Relaxed crystal structures

RbTlCl2 (Fm-3m), relaxed in r2SCAN:
{"group": "Fm-3m", "cell": {"a": 7.77}, "sites": [["Rb", "4a", 0, 0, 0], ["Tl", "4b", 0.5, 0.5, 0.5], ["Cl", "8c", 0.25, 0.25, 0.25]]}

RbTlCl3 (Fm-3m), relaxed in r2SCAN+rVV10:
{"group": "Fm-3m", "cell": {"a": 11.002}, "sites": [["Rb", "8c", 0.25, 0.25, 0.25], ["Tl", "4a", 0, 0, 0], ["Tl", "4b", 0.5, 0.5, 0.5], ["Cl", "24e", 0.2355, 0, 0]]}

Rb2TlScCl6 (Fm-3m), no spin, relaxed in r2SCAN+rVV10:
{"group": "Fm-3m", "cell": {"a": 10.895}, "sites": [["Rb", "8c", 0.25, 0.25, 0.25], ["Sc", "4a", 0, 0, 0], ["Tl", "4b", 0.5, 0.5, 0.5], ["Cl", "24e", 0.2269, 0, 0]]}

Rb2AgRhCl6 (Fm-3m), relaxed in r2SCAN:
{"group": "Fm-3m", "cell": {"a": 10.049}, "sites": [["Rb", "8c", 0.25, 0.25, 0.25], ["Rh", "4a", 0, 0, 0], ["Ag", "4b", 0.5, 0.5, 0.5], ["Cl", "24e", 0.2357, 0, 0]]}

Rb2AuRhCl6 (Fm-3m), relaxed in r2SCAN:
{"group": "Fm-3m", "cell": {"a": 10.033}, "sites": [["Rb", "8c", 0.25, 0.25, 0.25], ["Rh", "4a", 0, 0, 0], ["Au", "4b", 0.5, 0.5, 0.5], ["Cl", "24e", 0.2376, 0, 0]]}

Rb2AgSbCl6 (Fm-3m), relaxed in r2SCAN:
{"group": "Fm-3m", "cell": {"a": 10.627}, "sites": [["Rb", "8c", 0.25, 0.25, 0.25], ["Sb", "4a", 0, 0, 0], ["Ag", "4b", 0.5, 0.5, 0.5], ["Cl", "24e", 0.2486, 0, 0]]}

RbKCl2 (Fm-3m), relaxed in r2SCAN:
{"group": "Fm-3m", "cell": {"a": 7.715}, "sites": [["Rb", "4a", 0, 0, 0], ["K", "4b", 0.5, 0.5, 0.5], ["Cl", "8c", 0.25, 0.25, 0.25]]}

Rb2TlCoCl6 (Fm-3m), no spin, relaxed in r2SCAN+rVV10:
{"group": "Fm-3m", "cell": {"a": 10.292}, "sites": [["Rb", "8c", 0.25, 0.25, 0.25], ["Co", "4a", 0, 0, 0], ["Tl", "4b", 0.5, 0.5, 0.5], ["Cl", "24e", 0.2195, 0, 0]]}

Rb2PbMgCl6 (Fm-3m), relaxed in r2SCAN+rVV10:
{"group": "Fm-3m", "cell": {"a": 10.564}, "sites": [["Rb", "8c", 0.25, 0.25, 0.25], ["Pb", "4a", 0, 0, 0], ["Mg", "4b", 0.5, 0.5, 0.5], ["Cl", "24e", 0.2658, 0, 0]]}
